Relaxed point defects in B12Si2Mg (C2/m)

Each is one defect in a periodic cell, named by the atoms that it adds and removes. Nearby atoms may have rearranged, and its site needn't be the most stable one. Unless it was free, the lattice is the bulk crystal's, which may come from another functional.

Si in place of one B atom (B71Mg6Si13, charge +1), loosely relaxed in r2SCAN:
90
Lattice="-0.0584 6.1166 8.3725 5.443 -3.0583 8.363 5.5598 3.0583 -8.382" pbc="T T T"
B 6.377 1.445 -3.928
B 6.419 4.751 -3.859
Si 7.378 3.109 -3.166
Mg 3.552 3.077 -2.845
B 5.083 5.195 -2.753
B 5.101 2.121 -1.398
B 5.099 4.051 -1.386
B 6.628 3.074 -1.28
B 3.853 3.078 -0.467
B 6.389 1.653 -0.28
B 6.389 4.495 -0.267
B 10.074 1.444 0.173
B 4.652 1.658 0.232
B 4.646 4.493 0.249
B 4.622 7.748 0.244
B 1.745 -0.047 0.393
B 7.177 3.072 0.437
Si 3.745 0.022 0.819
Si 9.194 3.087 0.844
Si 3.694 6.109 0.841
B 9.842 -0.014 1.207
B 4.403 3.069 1.235
B 5.933 2.107 1.361
B 5.93 4.023 1.367
B 5.918 8.157 1.371
Si 0.514 1.072 1.499
B 5.96 -0.946 2.765
Mg 2.296 -0.791 2.797
B 5.949 0.991 2.755
Mg 7.463 3.055 2.838
B 5.923 5.141 2.776
B 5.885 7.036 2.759
B 4.431 0.034 2.851
B 0.45 2.29 2.948
B 9.88 3.117 2.899
B 4.367 6.105 2.873
Si 9.13 0.033 3.066
Si 3.625 3.074 3.088
B 7.157 0.028 3.693
B 7.13 6.119 3.692
B 1.666 3.143 3.788
B 4.622 -1.405 3.884
B 4.615 1.456 3.888
B 10.122 1.674 3.925
B 4.604 4.685 3.91
B 4.595 7.56 3.888
B 6.35 1.46 4.44
B 6.364 -1.409 4.452
B 0.842 4.552 4.5
B 6.345 4.691 4.459
B 3.818 0.027 4.641
B 9.305 3.095 4.679
B 3.809 6.129 4.655
Si 7.332 3.078 5.284
Si 1.837 6.145 5.278
B 6.576 0.028 5.466
Mg 3.484 3.035 5.524
B 1.065 3.118 5.538
B 6.558 6.134 5.477
Mg 8.957 6.121 5.516
B 5.028 -0.949 5.567
B 5.028 0.981 5.573
B 10.511 4.061 5.6
B 5.022 5.157 5.586
B 5.014 7.101 5.575
B 5.026 -2.082 6.956
B 5.037 2.107 6.988
B 5.04 4.036 6.978
B 10.52 5.173 6.979
B 6.558 3.062 7.119
B 1.055 6.109 7.105
Si 7.283 0.038 7.473
Si 1.768 3.067 7.522
Si 7.249 6.13 7.492
B 3.792 3.077 7.911
B 9.267 6.12 7.885
B 6.357 -1.618 7.994
B 6.322 1.639 8.114
B 6.334 4.492 8.097
B 0.813 4.687 8.11
B 4.588 1.648 8.624
B 4.604 4.499 8.61
B 7.122 3.066 8.813
B 4.361 3.08 9.599
B 5.884 4.039 9.732
B 5.876 2.114 9.755
B 5.876 1.043 11.188
Mg 7.426 3.109 11.203
Si 3.594 3.049 11.447
B 4.546 1.473 12.315

Si in place of one B atom (B71Mg6Si13, charge +3), loosely relaxed in r2SCAN:
90
Lattice="-0.0584 6.1166 8.3725 5.443 -3.0583 8.363 5.5598 3.0583 -8.382" pbc="T T T"
B 6.41 4.719 -3.899
Si 7.254 3.052 -2.963
Mg 3.584 3.04 -2.864
B 5.043 5.171 -2.774
B 5.007 2.077 -1.355
B 4.991 4.07 -1.351
B 6.436 3.077 -1.228
B 3.79 3.062 -0.425
B 6.324 1.636 -0.266
B 6.311 4.501 -0.257
B 10.147 1.414 0.207
B 4.628 7.75 0.249
B 4.597 1.634 0.26
B 4.577 4.487 0.287
B 7.105 3.071 0.423
B 1.669 -0.002 0.459
Si 3.693 -0.016 0.788
Si 9.143 3.065 0.806
Si 3.676 6.127 0.861
B 9.889 0.009 1.22
B 4.373 3.047 1.257
B 0.44 0.965 1.386
B 5.905 2.099 1.368
B 5.892 4.026 1.377
B 5.922 8.225 1.384
B 5.98 -0.965 2.724
B 4.452 -0.017 2.701
B 5.974 0.947 2.72
B 0.452 2.088 2.781
Mg 7.406 3.071 2.832
B 5.926 5.154 2.773
B 5.928 7.095 2.771
Mg 2.097 0.011 2.875
B 9.929 3.069 2.871
B 4.374 6.116 2.878
Si 9.138 0.002 3.057
Si 3.599 3 3.086
B 7.196 -0.006 3.68
B 1.642 3.058 3.709
B 7.133 6.122 3.693
B 4.62 -1.284 3.879
B 4.588 1.262 3.862
B 10.109 1.631 3.885
B 4.616 4.664 3.906
B 4.613 7.555 3.906
B 6.375 -1.42 4.415
B 6.347 1.4 4.412
B 0.844 4.501 4.452
B 6.34 4.683 4.454
B 6.349 7.521 4.471
B 9.293 3.077 4.621
B 3.8 6.11 4.647
Si 7.309 3.055 5.263
Si 1.82 6.112 5.281
B 6.703 -0.006 5.445
B 1.038 3.079 5.496
Mg 3.414 3.226 5.517
Mg 8.933 5.978 5.496
B 6.554 6.106 5.496
B 5.171 -0.957 5.573
B 5.139 0.916 5.57
B 10.507 4.031 5.56
B 5.018 5.153 5.584
B 4.997 7.074 5.598
Si 3.786 -0.067 6.703
B 5.052 -2.125 6.989
B 5.032 2.117 6.983
B 5.031 4.032 6.96
B 10.523 5.144 6.971
B 6.566 3.057 7.107
B 1.07 6.105 7.126
Si 7.271 -0.005 7.507
Si 1.721 3.059 7.521
Si 7.236 6.126 7.504
B 3.764 3.069 7.883
B 9.27 6.103 7.89
B 6.332 -1.634 8.107
B 6.316 1.623 8.091
B 6.311 4.478 8.096
B 0.803 4.694 8.124
B 4.569 1.652 8.593
B 4.577 4.474 8.587
B 7.108 3.043 8.803
B 4.323 3.069 9.591
B 5.865 2.081 9.73
B 5.859 3.988 9.719
B 5.888 0.978 11.124
Mg 7.419 3.085 11.191
Si 3.527 3.127 11.432
B 4.562 1.465 12.253

Si in place of one B atom (B71Mg6Si13, charge -1), loosely relaxed in r2SCAN:
90
Lattice="-0.0584 6.1166 8.3725 5.443 -3.0583 8.363 5.5598 3.0583 -8.382" pbc="T T T"
B 6.366 4.694 -3.94
Si 7.201 3.058 -3.07
Mg 3.419 3.029 -2.866
B 5.056 5.154 -2.807
B 5.038 2.092 -1.392
B 5.039 4.041 -1.406
B 6.528 3.065 -1.253
B 3.795 3.066 -0.481
B 6.351 1.64 -0.285
B 6.349 4.491 -0.287
B 10.145 1.394 0.216
B 4.608 1.641 0.246
B 4.607 4.495 0.227
B 4.647 7.714 0.276
B 7.154 3.065 0.413
B 1.687 -0.031 0.482
Si 9.198 3.057 0.791
Si 3.723 0.006 0.885
Si 3.684 6.107 0.872
B 9.908 -0.019 1.231
B 4.38 3.082 1.204
B 5.913 2.115 1.349
B 5.91 4.031 1.347
B 0.419 0.94 1.379
B 5.927 8.188 1.398
Mg 2.008 0.014 2.843
B 5.953 1.068 2.77
B 0.42 2.087 2.769
Mg 7.467 3.011 2.818
B 9.884 3.061 2.841
B 5.929 5.148 2.772
B 5.918 7.08 2.78
B 4.394 0 2.905
B 4.375 6.107 2.885
Si 3.622 3.089 3.038
Si 9.096 -0.001 3.059
B 7.115 0 3.613
B 1.64 3.053 3.693
B 7.143 6.118 3.696
B 4.673 1.558 3.814
B 10.089 1.627 3.877
B 4.61 4.681 3.907
B 4.587 7.544 3.899
B 6.359 1.49 4.435
B 0.847 4.489 4.447
B 6.308 7.535 4.444
B 6.358 -1.485 4.455
B 6.352 4.682 4.451
B 9.309 3.074 4.632
B 3.808 6.097 4.662
Si 3.834 0 5.006
Si 7.345 3.072 5.273
Si 1.841 6.094 5.303
B 5.068 -1.361 5.548
B 6.412 0.003 5.508
B 5.075 1.369 5.528
B 1.064 3.052 5.474
Mg 3.504 3.125 5.507
Mg 9.002 6.03 5.501
B 6.569 6.12 5.478
B 10.532 4.011 5.564
B 5.037 5.158 5.591
B 4.997 7.075 5.578
B 5.073 -2.252 6.981
B 5.076 2.247 6.962
B 5.055 4.086 7.008
B 10.552 5.087 7.012
B 6.598 3.116 7.139
B 1.094 6.044 7.168
Si 7.188 -0.005 7.485
Si 1.774 3.042 7.501
Si 7.273 6.134 7.501
B 3.803 3.091 7.895
B 9.299 6.074 7.908
B 6.321 -1.674 8.105
B 6.318 1.66 8.09
B 6.34 4.518 8.135
B 0.836 4.642 8.161
B 4.587 1.649 8.571
B 4.594 4.509 8.639
B 7.117 3.074 8.83
B 4.341 3.053 9.579
B 5.859 2.094 9.728
B 5.873 4.01 9.75
B 5.87 0.973 11.124
Mg 7.395 3.124 11.218
B 5.9 5.047 11.161
Si 3.564 3.034 11.408
B 4.615 4.559 12.192
B 4.549 1.43 12.258

Si in place of one B atom (B71Mg6Si13, charge -3), loosely relaxed in r2SCAN:
90
Lattice="-0.0584 6.1166 8.3725 5.443 -3.0583 8.363 5.5598 3.0583 -8.382" pbc="T T T"
B 6.349 4.711 -3.928
Si 7.153 3.059 -3.092
Mg 3.501 3.092 -2.863
B 5.04 5.184 -2.777
B 4.99 2.078 -1.37
B 4.996 4.072 -1.363
B 6.433 3.068 -1.266
B 3.784 3.065 -0.432
B 6.315 1.643 -0.279
B 6.313 4.491 -0.272
B 10.196 1.398 0.237
B 4.59 1.64 0.264
B 4.586 4.489 0.279
B 4.659 7.744 0.252
B 7.111 3.065 0.396
B 1.715 -0.032 0.491
Si 9.164 3.058 0.556
Si 3.743 -0.02 0.866
Si 3.687 6.133 0.873
B 9.938 -0.004 1.229
B 4.359 3.06 1.262
B 0.46 0.94 1.408
B 5.9 2.112 1.367
B 5.901 4.015 1.372
B 5.956 8.195 1.397
B 5.955 -1.009 2.77
B 5.942 1.018 2.77
B 0.414 2.108 2.786
Mg 7.545 2.995 2.756
B 5.931 5.146 2.778
B 5.924 7.072 2.77
Mg 2.161 -0.002 2.895
B 4.452 -0.008 2.855
B 9.854 3.076 2.87
B 4.379 6.107 2.879
Si 9.13 0.01 3.06
Si 3.653 3.064 3.136
B 7.167 0.001 3.654
B 1.632 3.065 3.714
B 7.144 6.114 3.697
B 4.647 -1.42 3.878
B 4.64 1.407 3.881
B 10.091 1.655 3.896
B 4.607 4.674 3.906
B 4.587 7.535 3.889
B 6.375 -1.447 4.445
B 6.375 1.441 4.434
B 6.296 7.531 4.434
B 0.834 4.493 4.464
B 6.343 4.685 4.453
B 9.308 3.092 4.641
B 3.8 6.088 4.643
Si 7.342 3.079 5.251
Si 1.846 6.092 5.291
B 6.582 -0.002 5.471
Mg 3.294 2.4 5.537
B 1.031 3.068 5.496
B 6.533 6.117 5.481
Mg 8.831 6.696 5.52
B 5.079 -1.028 5.578
B 5.068 1.008 5.571
B 10.513 4.041 5.579
B 5.014 5.134 5.581
B 4.971 7.066 5.576
Si 3.45 -0.027 6.463
B 5.04 4.028 6.949
B 5.14 -2.171 6.977
B 5.122 2.164 6.961
B 10.549 5.146 6.968
B 6.602 3.097 7.117
B 1.112 6.065 7.157
Si 7.245 -0.003 7.508
Si 1.767 3.036 7.51
Si 7.267 6.148 7.499
B 3.817 3.064 7.885
B 9.326 6.109 7.892
B 6.361 -1.662 8.123
B 6.34 1.65 8.102
B 6.338 4.506 8.105
B 0.846 4.665 8.143
B 4.619 1.663 8.608
B 4.598 4.481 8.592
B 7.128 3.077 8.821
B 4.356 3.065 9.602
B 5.88 2.107 9.745
B 5.887 4.031 9.73
B 5.855 0.97 11.144
Mg 7.391 3.131 11.221
Si 3.606 3.055 11.48
B 4.545 1.442 12.28

Si in place of one B atom (B71Mg6Si13, charge +2, atomic moments summing to 0.6 μB), loosely relaxed in r2SCAN:
90
Lattice="-0.0584 6.1166 8.3725 5.443 -3.0583 8.363 5.5598 3.0583 -8.382" pbc="T T T"
B 6.4 4.719 -3.907
Si 7.204 3.058 -2.989
Mg 3.546 3.036 -2.854
B 5.039 5.173 -2.779
B 4.998 2.07 -1.355
B 4.987 4.07 -1.355
B 6.427 3.071 -1.232
B 3.785 3.06 -0.427
B 6.321 1.633 -0.269
B 6.311 4.499 -0.263
B 10.16 1.404 0.216
B 4.638 7.744 0.249
B 4.591 1.632 0.264
B 4.577 4.488 0.282
B 7.106 3.067 0.416
B 1.681 -0.013 0.468
Si 3.699 -0.016 0.827
Si 9.155 3.061 0.756
Si 3.679 6.127 0.865
B 9.901 0 1.224
B 4.372 3.051 1.255
B 0.447 0.954 1.391
B 5.901 2.095 1.37
B 5.894 4.023 1.374
B 5.932 8.213 1.385
B 5.95 -0.969 2.749
B 5.944 0.961 2.746
B 4.438 -0.013 2.772
B 0.451 2.084 2.779
Mg 7.425 3.065 2.826
B 5.925 5.155 2.773
B 5.928 7.092 2.772
Mg 2.108 -0.002 2.874
B 9.932 3.065 2.861
B 4.376 6.119 2.879
Si 9.127 0.001 3.051
Si 3.614 3.027 3.091
B 7.174 -0.004 3.699
B 1.643 3.061 3.705
B 7.136 6.12 3.691
B 4.606 -1.359 3.897
B 4.58 1.338 3.885
B 10.101 1.63 3.881
B 4.611 4.673 3.905
B 4.608 7.555 3.907
B 6.369 -1.435 4.431
B 6.35 1.423 4.426
B 0.844 4.499 4.45
B 6.344 4.683 4.451
B 6.34 7.52 4.465
B 9.296 3.078 4.623
B 3.805 6.107 4.651
Si 7.325 3.064 5.266
Si 1.836 6.105 5.284
B 6.651 -0.004 5.462
B 1.043 3.076 5.488
Mg 3.459 3.11 5.501
B 6.561 6.108 5.489
Mg 8.968 6.06 5.488
B 5.13 -1.016 5.564
B 5.106 0.985 5.557
B 10.51 4.033 5.558
B 5.022 5.147 5.581
B 4.994 7.07 5.595
Si 3.716 -0.036 6.501
B 5.079 -2.138 6.997
B 5.064 2.135 6.992
B 5.036 4.035 6.962
B 10.533 5.144 6.971
B 6.584 3.072 7.115
B 1.088 6.095 7.134
Si 7.257 -0.002 7.514
Si 1.733 3.053 7.51
Si 7.247 6.131 7.5
B 3.778 3.072 7.885
B 9.285 6.103 7.893
B 6.342 -1.643 8.115
B 6.328 1.636 8.102
B 6.318 4.489 8.102
B 0.817 4.685 8.126
B 4.584 1.659 8.595
B 4.579 4.484 8.593
B 7.112 3.059 8.817
B 4.33 3.071 9.592
B 5.869 2.09 9.736
B 5.86 4.008 9.727
B 5.886 0.98 11.124
Mg 7.413 3.095 11.205
Si 3.544 3.098 11.434
B 4.553 1.453 12.249

Si in place of one B atom (B71Mg6Si13, charge -2, atomic moments summing to 0.5 μB), loosely relaxed in r2SCAN:
90
Lattice="-0.0584 6.1166 8.3725 5.443 -3.0583 8.363 5.5598 3.0583 -8.382" pbc="T T T"
B 6.349 4.716 -3.921
Si 7.134 3.061 -3.094
Mg 3.504 3.082 -2.861
B 5.035 5.187 -2.775
B 4.99 2.077 -1.371
B 4.991 4.072 -1.363
B 6.427 3.069 -1.269
B 3.784 3.063 -0.434
B 6.318 1.644 -0.283
B 6.314 4.49 -0.274
B 10.191 1.403 0.25
B 4.593 1.637 0.258
B 4.586 4.487 0.277
B 4.655 7.746 0.258
B 7.114 3.066 0.396
B 1.71 -0.03 0.493
Si 9.165 3.061 0.572
Si 3.739 -0.02 0.857
Si 3.688 6.131 0.873
B 9.935 -0.003 1.238
B 4.363 3.055 1.256
B 0.458 0.942 1.414
B 5.903 2.105 1.364
B 5.899 4.011 1.37
B 5.952 8.195 1.399
B 5.953 -0.984 2.76
B 4.451 -0.007 2.836
B 5.942 0.994 2.758
B 0.413 2.11 2.789
Mg 7.535 3.028 2.759
B 5.925 5.141 2.777
B 5.92 7.069 2.769
Mg 2.156 -0.009 2.896
B 9.851 3.081 2.864
B 4.374 6.103 2.879
Si 9.13 0.01 3.068
Si 3.637 3.053 3.117
B 7.165 -0.001 3.675
B 1.626 3.066 3.715
B 7.138 6.113 3.693
B 4.624 -1.405 3.885
B 4.62 1.391 3.883
B 10.087 1.656 3.897
B 4.602 4.666 3.908
B 4.586 7.534 3.893
B 6.366 -1.447 4.439
B 6.366 1.44 4.428
B 6.298 7.526 4.436
B 0.833 4.497 4.466
B 6.342 4.68 4.451
B 9.304 3.094 4.64
B 3.799 6.085 4.647
Si 7.34 3.073 5.252
Si 1.842 6.097 5.294
B 6.585 -0.003 5.474
Mg 3.363 2.565 5.534
B 1.034 3.071 5.498
B 6.544 6.115 5.477
Mg 8.919 6.488 5.513
B 5.08 -1.025 5.574
B 5.073 1.003 5.568
B 10.509 4.049 5.577
B 5.015 5.129 5.58
B 4.974 7.061 5.578
Si 3.494 -0.023 6.424
B 5.132 -2.153 6.995
B 5.123 2.151 6.977
B 5.041 4.022 6.951
B 10.545 5.154 6.976
B 6.603 3.092 7.117
B 1.107 6.076 7.158
Si 7.247 -0.003 7.514
Si 1.76 3.041 7.512
Si 7.264 6.146 7.496
B 3.815 3.061 7.89
B 9.32 6.114 7.904
B 6.361 -1.656 8.133
B 6.347 1.65 8.109
B 6.339 4.504 8.1
B 0.841 4.671 8.142
B 4.621 1.66 8.616
B 4.597 4.484 8.589
B 7.13 3.079 8.824
B 4.361 3.07 9.6
B 5.882 2.11 9.747
B 5.888 4.037 9.727
B 5.854 0.976 11.146
Mg 7.395 3.117 11.22
Si 3.59 3.069 11.459
B 4.54 1.45 12.278

B in place of one Mg atom (B73Mg5Si12, charge +1), loosely relaxed in r2SCAN:
90
Lattice="-0.0584 6.1166 8.3725 5.443 -3.0583 8.363 5.5598 3.0583 -8.382" pbc="T T T"
B 6.408 1.425 -3.911
B 6.403 4.691 -3.9
Si 7.371 3.059 -3.206
Mg 3.557 3.058 -2.851
B 5.073 5.156 -2.779
B 5.084 2.097 -1.387
B 5.09 4.028 -1.388
B 6.621 3.054 -1.294
B 3.839 3.072 -0.46
B 6.368 1.635 -0.265
B 6.374 4.471 -0.263
B 4.638 4.489 0.248
B 1.673 -0.009 0.311
B 10.171 1.438 0.277
B 4.622 1.661 0.254
B 4.661 7.747 0.27
B 7.169 3.047 0.441
Si 3.723 0 0.845
Si 9.195 3.058 0.865
Si 3.703 6.114 0.864
B 4.386 3.071 1.246
B 9.958 -0.001 1.266
B 0.525 0.947 1.414
B 5.907 2.093 1.378
B 5.922 4.015 1.373
B 6.021 8.205 1.402
B 1.973 0.02 1.938
B 5.891 -0.973 2.774
B 5.889 0.974 2.761
B 0.451 2.131 2.836
Mg 7.467 3.093 2.846
B 5.932 5.142 2.783
B 5.96 7.049 2.806
B 9.88 3.066 2.874
B 4.388 6.107 2.876
B 4.297 0.002 2.985
Si 9.132 -0.002 3.073
Si 3.604 3.066 3.091
B 7.113 0 3.677
B 1.637 3.069 3.731
B 7.141 6.104 3.721
B 4.569 -1.436 3.93
B 4.572 1.441 3.921
B 10.117 1.628 3.898
B 4.599 4.674 3.914
B 4.623 7.55 3.897
B 6.32 -1.429 4.454
B 6.323 1.435 4.45
B 0.829 4.497 4.468
B 6.339 4.674 4.47
B 3.779 0.007 4.699
B 9.299 3.056 4.652
B 3.812 6.12 4.656
Si 7.316 3.054 5.282
Si 1.823 6.123 5.25
B 6.561 0.003 5.469
Mg 3.46 2.986 5.522
B 1.043 3.072 5.507
B 6.554 6.107 5.497
Mg 8.952 6.157 5.52
B 5.01 -0.951 5.604
B 5.013 0.964 5.598
B 10.492 4.035 5.572
B 5.009 5.14 5.594
B 5.019 7.077 5.583
B 5.026 -2.07 6.997
B 5.026 2.094 7
B 5.014 4.025 6.99
B 10.515 5.154 6.98
B 6.542 3.06 7.131
B 1.03 6.12 7.064
Si 7.273 0.023 7.498
Si 1.761 3.037 7.508
Si 7.255 6.119 7.535
B 3.773 3.045 7.92
B 9.302 6.125 7.948
B 6.317 -1.608 8.067
B 6.31 1.636 8.124
B 6.306 4.487 8.125
B 0.809 4.669 8.073
B 4.572 1.623 8.632
B 4.561 4.452 8.638
B 7.108 3.063 8.829
B 4.325 3.043 9.628
B 5.856 2.088 9.759
B 5.846 4.011 9.758
B 5.861 0.973 11.151
Mg 7.42 3.042 11.203
Si 3.544 3.059 11.471
B 4.531 1.443 12.283

B in place of one Mg atom (B73Mg5Si12, charge -1, atomic moments summing to 1.2 μB), loosely relaxed in r2SCAN:
90
Lattice="-0.0584 6.1166 8.3725 5.443 -3.0583 8.363 5.5598 3.0583 -8.382" pbc="T T T"
B 6.393 4.697 -3.921
Si 7.369 3.057 -3.25
Mg 3.561 3.049 -2.858
B 5.075 5.16 -2.786
B 5.087 2.095 -1.39
B 5.092 4.024 -1.394
B 6.628 3.054 -1.312
B 3.84 3.061 -0.461
B 6.368 1.636 -0.275
B 6.377 4.473 -0.275
B 4.622 1.636 0.25
B 4.636 4.483 0.247
B 10.157 1.424 0.278
B 4.648 7.759 0.28
B 1.66 -0.001 0.375
B 7.171 3.049 0.429
Si 3.712 0.002 0.94
Si 9.194 3.055 0.858
Si 3.697 6.115 0.87
B 4.396 3.058 1.241
B 9.949 0.002 1.25
B 0.514 1.028 1.432
B 5.921 2.089 1.367
B 5.921 4.009 1.366
B 6.016 8.143 1.425
B 1.91 0.011 2.026
B 5.944 -0.967 2.787
B 5.943 0.972 2.772
B 0.419 2.154 2.797
Mg 7.459 3.078 2.844
B 5.917 5.126 2.791
B 5.923 7.021 2.781
B 4.384 0.003 2.905
B 9.863 3.087 2.888
B 4.369 6.083 2.894
Si 9.151 -0.001 3.075
Si 3.6 3.043 3.085
B 7.16 0.003 3.701
B 1.621 3.069 3.722
B 7.126 6.101 3.717
B 4.599 -1.418 3.909
B 4.601 1.428 3.897
B 10.11 1.641 3.894
B 4.584 4.652 3.923
B 4.614 7.531 3.896
B 6.35 1.438 4.449
B 6.337 7.53 4.449
B 6.349 -1.429 4.463
B 0.826 4.505 4.473
B 6.333 4.667 4.471
B 3.801 0.007 4.653
B 9.297 3.07 4.659
B 3.8 6.103 4.666
Si 7.321 3.056 5.287
Si 1.821 6.116 5.281
B 6.582 0.01 5.474
Mg 3.453 2.954 5.517
B 1.043 3.069 5.492
B 6.548 6.101 5.49
Mg 8.966 6.189 5.522
B 5.023 -0.943 5.593
B 5.023 0.96 5.581
B 10.495 4.042 5.581
B 5.002 5.126 5.595
B 5.016 7.066 5.579
B 5.019 -2.055 7
B 5.025 2.093 6.999
B 5.008 4.022 6.994
B 10.508 5.142 6.99
B 6.535 3.061 7.13
B 1.045 6.121 7.115
Si 7.264 0.016 7.496
Si 1.753 3.049 7.497
Si 7.253 6.116 7.524
B 3.77 3.053 7.921
B 9.295 6.124 7.918
B 6.308 -1.607 8.077
B 6.312 1.634 8.12
B 6.3 4.488 8.119
B 0.801 4.675 8.085
B 4.571 1.63 8.635
B 4.553 4.477 8.636
B 7.107 3.063 8.824
B 4.332 3.056 9.626
B 5.855 2.096 9.758
B 5.857 4.018 9.752
B 5.848 0.989 11.161
Mg 7.409 3.063 11.216
Si 3.541 3.084 11.469
B 4.52 1.461 12.293

B in place of one Mg atom (B73Mg5Si12, charge -3), loosely relaxed in r2SCAN:
90
Lattice="-0.0584 6.1166 8.3725 5.443 -3.0583 8.363 5.5598 3.0583 -8.382" pbc="T T T"
B 6.405 4.707 -3.91
Si 7.353 3.057 -3.227
Mg 3.54 3.043 -2.857
B 5.082 5.165 -2.783
B 5.094 2.1 -1.391
B 5.093 4.027 -1.391
B 6.625 3.06 -1.302
B 3.841 3.063 -0.464
B 6.374 1.639 -0.277
B 6.382 4.477 -0.273
B 4.637 1.635 0.245
B 10.181 1.426 0.3
B 4.641 4.48 0.254
B 4.67 7.765 0.303
B 1.716 -0.002 0.409
B 7.179 3.051 0.424
Si 3.716 -0.001 0.832
Si 9.208 3.055 0.866
Si 3.708 6.12 0.874
B 4.401 3.054 1.239
B 9.998 0.006 1.268
B 5.93 2.077 1.371
B 5.931 4.004 1.369
B 0.586 1.029 1.469
B 6.076 8.144 1.451
B 2.116 0.009 2.083
B 5.989 -0.973 2.783
B 5.989 0.976 2.768
B 0.435 2.159 2.799
Mg 7.46 2.987 2.846
B 5.923 5.122 2.795
B 5.935 7.021 2.78
B 3.502 -0.012 2.94
B 9.872 3.091 2.899
B 4.374 6.082 2.899
Si 9.169 0.006 3.08
Si 3.602 3.031 3.086
B 7.174 0.002 3.686
B 1.626 3.081 3.731
B 7.131 6.097 3.721
B 4.568 -1.38 3.833
B 4.568 1.382 3.818
B 10.126 1.645 3.9
B 4.582 4.646 3.919
B 4.624 7.531 3.894
B 6.334 -1.43 4.438
B 6.339 1.432 4.421
B 0.83 4.514 4.482
B 6.336 4.665 4.47
B 6.343 7.527 4.457
B 3.765 0.005 4.688
B 9.301 3.07 4.661
B 3.799 6.103 4.661
Si 7.314 3.049 5.277
Si 1.813 6.125 5.299
B 6.585 0.007 5.456
B 5.005 0.963 5.542
Mg 3.448 2.834 5.494
B 1.048 3.078 5.499
B 6.552 6.097 5.49
Mg 8.994 6.271 5.519
B 5.005 -0.955 5.563
B 10.499 4.052 5.593
B 5.001 5.116 5.59
B 5.019 7.064 5.577
B 5.029 -2.038 7.019
B 5.033 2.086 6.988
B 5.016 4.012 6.98
B 10.514 5.143 7.009
B 6.544 3.052 7.121
B 1.071 6.125 7.145
Si 7.253 0.007 7.486
Si 1.751 3.06 7.505
Si 7.274 6.116 7.516
B 3.781 3.049 7.909
B 9.315 6.129 7.933
B 6.324 -1.613 8.103
B 6.321 1.631 8.116
B 6.31 4.479 8.106
B 0.816 4.687 8.105
B 4.582 1.632 8.633
B 4.571 4.476 8.618
B 7.116 3.061 8.814
B 4.341 3.06 9.616
B 5.866 4.03 9.747
B 5.865 2.103 9.757
B 5.852 0.999 11.17
Mg 7.409 3.158 11.224
Si 3.542 3.091 11.457
B 4.52 1.47 12.301

B in place of one Mg atom (B73Mg5Si12, charge -2, atomic moments summing to 0.5 μB), loosely relaxed in r2SCAN:
90
Lattice="-0.0584 6.1166 8.3725 5.443 -3.0583 8.363 5.5598 3.0583 -8.382" pbc="T T T"
B 6.401 4.701 -3.902
Si 7.354 3.058 -3.212
Mg 3.546 3.043 -2.852
B 5.076 5.164 -2.778
B 5.095 2.105 -1.393
B 5.09 4.029 -1.388
B 6.625 3.064 -1.3
B 3.842 3.064 -0.462
B 6.376 1.64 -0.279
B 6.378 4.478 -0.268
B 4.64 1.643 0.239
B 10.174 1.431 0.28
B 4.639 4.481 0.255
B 4.665 7.761 0.283
B 1.712 0 0.417
B 7.175 3.052 0.428
Si 3.736 -0.007 0.789
Si 9.198 3.056 0.87
Si 3.703 6.119 0.875
B 4.4 3.054 1.243
B 9.99 0.007 1.272
B 5.927 2.073 1.37
B 5.928 4.007 1.371
B 6.035 8.177 1.443
B 0.546 1 1.463
B 2.181 0.036 2.092
B 5.986 -0.966 2.772
B 5.974 0.953 2.757
B 0.437 2.138 2.809
Mg 7.463 3.012 2.838
B 5.926 5.13 2.791
B 5.943 7.044 2.785
B 3.622 0.018 2.946
B 9.876 3.082 2.893
B 4.383 6.093 2.893
Si 9.158 0.003 3.091
Si 3.6 3.047 3.084
B 7.165 -0.001 3.693
B 1.626 3.073 3.73
B 7.135 6.103 3.714
B 4.551 -1.38 3.846
B 4.545 1.39 3.844
B 10.12 1.639 3.904
B 4.587 4.659 3.916
B 4.625 7.537 3.9
B 6.325 -1.43 4.422
B 6.319 1.429 4.404
B 0.828 4.507 4.48
B 6.338 4.669 4.466
B 6.347 7.533 4.46
B 3.761 0.004 4.709
B 9.296 3.067 4.661
B 3.803 6.108 4.664
Si 7.306 3.045 5.276
Si 1.813 6.126 5.281
B 6.577 0.004 5.457
Mg 3.446 2.866 5.508
B 1.041 3.077 5.505
B 6.556 6.1 5.49
Mg 8.985 6.258 5.509
B 5.01 -0.948 5.574
B 5.006 0.952 5.559
B 10.497 4.05 5.589
B 5.006 5.12 5.59
B 5.023 7.068 5.581
B 5.038 -2.057 7.012
B 5.034 2.08 6.99
B 5.019 4.003 6.975
B 10.525 5.161 7.001
B 6.544 3.044 7.119
B 1.069 6.126 7.134
Si 7.262 0.006 7.485
Si 1.754 3.06 7.509
Si 7.261 6.113 7.524
B 3.781 3.043 7.911
B 9.309 6.13 7.938
B 6.323 -1.613 8.114
B 6.319 1.624 8.119
B 6.31 4.473 8.104
B 0.816 4.688 8.12
B 4.58 1.626 8.632
B 4.575 4.463 8.611
B 7.115 3.056 8.815
B 4.339 3.054 9.619
B 5.866 4.025 9.746
B 5.863 2.096 9.757
B 5.855 0.987 11.166
Mg 7.414 3.13 11.218
Si 3.546 3.083 11.464
B 4.522 1.461 12.295
